Relaxed structures from a DFT study of the aqueous equilibrium [AuBr(H2O)3]²⁺ + Br⁻ ⇌ [AuBr2(H2O)2]⁺ + H2O

They can include metastable forms and fragments. Learned potentials proposed many of the starting structures.

A dissolved species (1 Au, 2 Br, 4 H and 2 O atoms, charge +1, singlet), relaxed in B3LYP-D4 in a continuum of water:
9
pbc="F F F"
Au 0.404 -0.631 -0.189
Br 2.456 -0.73 -1.45
Br 0.282 -3.04 -0.204
O 0.419 1.483 -0.098
O -1.389 -0.551 0.94
H 0.2 1.903 -0.953
H -1.462 0.309 1.399
H -2.178 -0.61 0.364
H 1.27 1.868 0.189

A dissolved species (1 Au, 2 Br, 4 H and 2 O atoms, charge +1, singlet), relaxed in B3LYP-D4 in a continuum of water:
9
pbc="F F F"
Au 0.757 -0.221 0.132
Br 2.988 0.305 -0.613
Br 1.669 -1.477 1.975
O -0.045 0.852 -1.511
O -1.228 -0.698 0.696
H -0.949 0.545 -1.724
H -0.129 1.807 -1.317
H -1.302 -1.222 1.517
H -1.761 0.109 0.846

A dissolved species with 12 outer waters (1 Au, 2 Br, 28 H and 14 O atoms, charge +1, singlet), relaxed in B3LYP-D4 in a continuum of water:
45
pbc="F F F"
Au 2.111 -1.087 2.034
Br 4.364 -1.708 1.38
Br 2.376 -2.198 4.177
O 1.899 -0.111 0.22
O 0.171 -0.543 2.494
H 1.361 -0.731 -0.387
H 1.358 0.755 0.318
H -0.341 -1.147 3.149
H 0.141 0.43 2.823
O -1.78 1.565 -0.886
H -1.543 1.536 -1.85
H -2.52 2.184 -0.807
O 0.356 -0.904 -3.768
H -0.125 -1.55 -4.308
H 0.389 -1.298 -2.86
O 1.338 -4.103 -0.127
H 0.724 -4.851 -0.194
H 1.445 -3.96 0.828
O 0.572 2.092 0.402
H 1.042 2.808 -0.105
H -0.299 1.961 -0.05
O 0.956 3.471 -3.575
H 0.298 2.733 -3.569
H 1.654 3.183 -4.182
O 1.877 3.943 -1.053
H 1.558 3.802 -1.981
H 1.639 4.858 -0.838
O -3.341 -2.063 2.15
H -2.838 -1.657 1.403
H -3.603 -2.941 1.836
O -1.325 -1.996 3.971
H -0.995 -2.89 4.15
H -2.099 -2.113 3.357
O 0.456 -1.742 -1.178
H -0.397 -1.542 -0.716
H 0.735 -2.634 -0.852
O 0.193 1.948 3.061
H -0.666 2.311 3.327
H 0.308 2.197 2.106
O -1.635 -0.882 0.344
H -1.811 -0.012 -0.087
H -0.993 -0.68 1.057
O -0.918 1.455 -3.458
H -1.603 1.538 -4.139
H -0.487 0.57 -3.615
